Relaxed structures: R-3m NaErS2(10-14) on P63/mmc MoSe2(0001)

3 cells of NaErS2(10-14) on 10 of MoSe2(0001), with [3-2-1-1] along [5-4-10]; the film is strained by +2.9% and −1.3% in the plane and −0.1% along its normal. The learned potential PET-MAD placed the film on the substrate, for up to three pairs of terminations. DFT then relaxed up to 6 Å on each side of the interface, with the rest of the substrate held and the rest of the film rigid, and the same atoms of each slab alone.

The interface (21 Er, 40 Mo, 21 Na, 42 S and 80 Se atoms), relaxed in r2SCAN+rVV10:
204
Lattice="-1.655 8.5995 0 -9.9299 -5.733 0 0 0 57.6" pbc="T T F"
Se -9.925 -1.911 7.181
Se -6.615 -1.911 7.181
Se -8.27 0.955 7.181
Se -4.96 0.955 7.181
Se -1.65 0.955 7.181
Se -9.925 3.822 7.181
Se -6.615 3.822 7.181
Se -3.305 3.822 7.181
Se -4.96 6.688 7.181
Se -1.65 6.688 7.181
Mo -9.927 -3.823 8.835
Mo -8.272 -0.956 8.835
Mo -4.962 -0.956 8.835
Mo -9.927 1.91 8.835
Mo -6.617 1.91 8.835
Mo -3.307 1.91 8.835
Mo -8.272 4.777 8.835
Mo -4.962 4.777 8.835
Mo -1.652 4.777 8.835
Mo -3.307 7.643 8.835
Se -9.928 -1.913 10.485
Se -6.617 -1.912 10.485
Se -8.273 0.954 10.485
Se -4.963 0.954 10.485
Se -1.653 0.954 10.485
Se -9.928 3.82 10.485
Se -6.617 3.821 10.485
Se -3.308 3.82 10.485
Se -4.963 6.687 10.485
Se -1.653 6.687 10.485
Se -9.93 -3.822 13.769
Se -6.62 -3.822 13.769
Se -8.275 -0.956 13.769
Se -4.965 -0.956 13.769
Se -1.655 -0.956 13.769
Se -9.93 1.911 13.769
Se -6.62 1.911 13.769
Se -3.31 1.911 13.769
Se -4.965 4.777 13.769
Se -1.655 4.778 13.769
Mo -8.275 -4.777 15.429
Mo -9.93 -1.911 15.429
Mo -6.62 -1.911 15.429
Mo -3.31 -1.911 15.429
Mo -8.275 0.955 15.429
Mo -4.965 0.955 15.429
Mo -1.655 0.956 15.429
Mo -6.62 3.822 15.429
Mo -3.31 3.822 15.429
Mo -1.655 6.689 15.429
Se -9.93 -3.822 17.088
Se -6.62 -3.822 17.088
Se -8.275 -0.956 17.088
Se -4.965 -0.956 17.088
Se -1.655 -0.956 17.088
Se -9.93 1.911 17.088
Se -6.62 1.911 17.088
Se -3.31 1.911 17.088
Se -4.965 4.777 17.088
Se -1.655 4.778 17.088
Se -8.275 -4.777 20.332
Se -9.93 -1.911 20.332
Se -6.62 -1.911 20.332
Se -3.31 -1.911 20.332
Se -8.275 0.955 20.332
Se -4.965 0.955 20.332
Se -1.655 0.956 20.332
Se -6.62 3.822 20.332
Se -3.31 3.822 20.332
Se -1.655 6.689 20.332
Mo -9.93 -3.822 21.992
Mo -6.62 -3.822 21.992
Mo -8.275 -0.956 21.992
Mo -4.965 -0.956 21.992
Mo -1.655 -0.956 21.992
Mo -9.93 1.911 21.992
Mo -6.62 1.911 21.992
Mo -3.31 1.911 21.992
Mo -4.965 4.777 21.992
Mo -1.655 4.778 21.992
Se -8.275 -4.777 23.651
Se -9.93 -1.911 23.651
Se -6.62 -1.911 23.651
Se -3.31 -1.911 23.651
Se -8.275 0.955 23.651
Se -4.965 0.955 23.651
Se -1.655 0.956 23.651
Se -6.62 3.822 23.651
Se -3.31 3.822 23.651
Se -1.655 6.689 23.651
Se -9.935 -3.823 26.88
Se -6.617 -3.816 26.885
Se -8.28 -0.964 26.879
Se -4.963 -0.955 26.891
Se -1.66 -0.951 26.886
Se -9.939 1.914 26.872
Se -6.629 1.913 26.884
Se -3.321 1.91 26.89
Se -4.971 4.781 26.894
Se -1.67 4.77 26.884
Mo -8.274 -4.774 28.535
Mo -9.939 -1.915 28.536
Mo -6.621 -1.907 28.543
Mo -8.292 0.949 28.524
Mo -4.979 0.954 28.543
Mo -1.657 0.96 28.543
Mo -6.628 3.823 28.547
Mo -3.324 3.818 28.548
Mo -1.659 6.686 28.531
Mo -3.306 -1.907 28.55
Se -9.923 -3.823 30.195
Se -6.623 -3.813 30.199
Se -8.287 -0.959 30.192
Se -4.957 -0.953 30.205
Se -1.634 -0.944 30.2
Se -9.939 1.915 30.183
Se -6.655 1.9 30.192
Se -3.324 1.9 30.201
Se -4.974 4.782 30.209
Se -1.665 4.775 30.195
Na -9.067 -2.375 33.423
S -1.684 1.805 33.382
S -5.529 2.785 33.394
S -9.424 3.722 33.38
Na -2.993 4.311 33.426
Na -6.862 5.274 33.442
S -6.476 -0.746 33.534
S -10.319 0.199 33.525
S -4.285 6.874 33.544
Er -4.058 0.593 33.596
Er -7.907 1.563 33.596
Er -1.862 8.223 33.59
Er -6.528 -0.883 36.232
Er -10.386 0.069 36.228
S -4.116 0.455 36.203
S -7.976 1.417 36.202
Na -1.551 2.014 36.226
Na -5.407 2.975 36.232
Na -9.282 3.927 36.226
Er -4.323 6.754 36.234
S -1.913 8.095 36.197
S -8.924 -2.183 36.32
S -2.853 4.504 36.32
S -6.724 5.46 36.322
Er -8.957 -2.232 39.028
S -6.542 -0.91 38.951
S -10.403 0.045 38.951
Na -3.993 0.634 39.028
Na -7.855 1.59 39.028
Er -2.889 4.457 39.028
Er -6.75 5.412 39.028
S -4.335 6.734 38.951
Na -1.786 8.278 39.028
S -1.446 2.179 39.104
S -5.307 3.135 39.104
S -9.169 4.09 39.104
S -9.007 -2.284 41.737
S -2.938 4.405 41.737
S -6.8 5.361 41.737
Na -6.458 -0.739 41.814
Na -10.32 0.217 41.814
Er -1.492 2.128 41.814
Er -5.354 3.084 41.814
Er -9.216 4.039 41.814
Na -4.251 6.905 41.814
S -3.911 0.806 41.891
S -7.772 1.762 41.891
S -1.704 8.45 41.891
S -1.542 2.077 44.524
S -5.403 3.032 44.524
S -9.265 3.988 44.524
Na -8.923 -2.112 44.601
Er -3.957 0.755 44.601
Er -7.819 1.711 44.601
Na -2.855 4.577 44.601
Na -6.716 5.532 44.601
Er -1.751 8.399 44.601
S -6.376 -0.567 44.678
S -10.237 0.389 44.678
S -4.169 7.077 44.678
S -8.817 -1.989 47.437
Er -6.397 -0.615 47.44
Er -10.259 0.34 47.44
S -3.991 0.705 47.35
S -7.853 1.661 47.35
Na -1.444 2.208 47.446
Na -5.305 3.164 47.446
Na -9.167 4.119 47.446
S -2.749 4.7 47.437
S -6.61 5.655 47.437
Er -4.19 7.029 47.44
S -1.785 8.349 47.35
Er -8.878 -2.147 50.077
Er -2.809 4.542 50.077
Er -6.671 5.497 50.077
S -6.463 -0.77 50.168
S -10.325 0.185 50.168
Na -3.871 0.844 50.243
Na -7.732 1.799 50.243
S -4.257 6.874 50.168
Na -1.664 8.488 50.243
S -1.319 2.36 50.363
S -5.18 3.315 50.363
S -9.042 4.271 50.363

The strained slab of R-3m NaErS2(10-14) alone (21 Er, 21 Na and 42 S atoms), relaxed in r2SCAN+rVV10:
84
Lattice="-1.655 8.5995 0 -9.9299 -5.733 0 0 0 30.24" pbc="T T F"
S -1.7 1.794 6.634
S -5.561 2.75 6.634
S -9.423 3.705 6.634
Na -9.083 -2.395 6.727
Na -3.013 4.295 6.726
Na -6.875 5.25 6.726
S -6.472 -0.758 6.83
S -10.334 0.198 6.83
S -4.266 6.886 6.83
Er -4.064 0.593 6.934
Er -7.925 1.549 6.934
Er -1.857 8.237 6.934
Er -6.535 -0.906 9.532
Er -10.397 0.05 9.532
S -4.123 0.444 9.527
S -7.985 1.4 9.527
Na -1.557 2.007 9.512
Na -5.421 2.962 9.513
Na -9.281 3.918 9.514
Er -4.329 6.738 9.532
S -1.916 8.088 9.527
S -8.933 -2.201 9.623
S -2.865 4.487 9.623
S -6.726 5.443 9.623
Er -8.969 -2.262 12.335
S -6.554 -0.941 12.258
S -10.415 0.015 12.258
Na -4.005 0.604 12.335
Na -7.867 1.56 12.335
Er -2.901 4.427 12.335
Er -6.763 5.382 12.335
S -4.347 6.704 12.258
Na -1.798 8.248 12.335
S -1.458 2.149 12.412
S -5.319 3.105 12.412
S -9.181 4.06 12.412
S -9.019 -2.313 15.044
S -2.95 4.375 15.044
S -6.812 5.331 15.044
Na -6.47 -0.769 15.121
Na -10.332 0.187 15.121
Er -1.504 2.098 15.121
Er -5.366 3.054 15.121
Er -9.228 4.009 15.121
Na -4.263 6.875 15.121
S -3.923 0.776 15.198
S -7.784 1.732 15.198
S -1.716 8.42 15.198
S -1.554 2.046 17.831
S -5.415 3.002 17.831
S -9.277 3.958 17.831
Na -8.935 -2.142 17.908
Er -3.97 0.725 17.908
Er -7.831 1.681 17.908
Na -2.867 4.547 17.908
Na -6.729 5.502 17.908
Er -1.763 8.369 17.908
S -6.388 -0.597 17.985
S -10.249 0.359 17.985
S -4.181 7.047 17.985
S -8.829 -2.018 20.744
Er -6.409 -0.645 20.747
Er -10.271 0.31 20.747
S -4.003 0.675 20.657
S -7.865 1.631 20.657
S -2.761 4.67 20.744
S -6.622 5.625 20.744
Er -4.202 6.999 20.747
S -1.797 8.319 20.657
Na -1.456 2.178 20.753
Na -5.317 3.134 20.753
Na -9.179 4.089 20.753
Er -8.89 -2.177 23.384
Er -2.821 4.512 23.384
Er -6.683 5.467 23.384
S -6.476 -0.8 23.475
S -10.337 0.155 23.475
S -4.269 6.844 23.475
Na -3.883 0.814 23.55
Na -7.744 1.769 23.55
Na -1.676 8.458 23.55
S -1.331 2.33 23.67
S -5.193 3.286 23.67
S -9.054 4.241 23.67
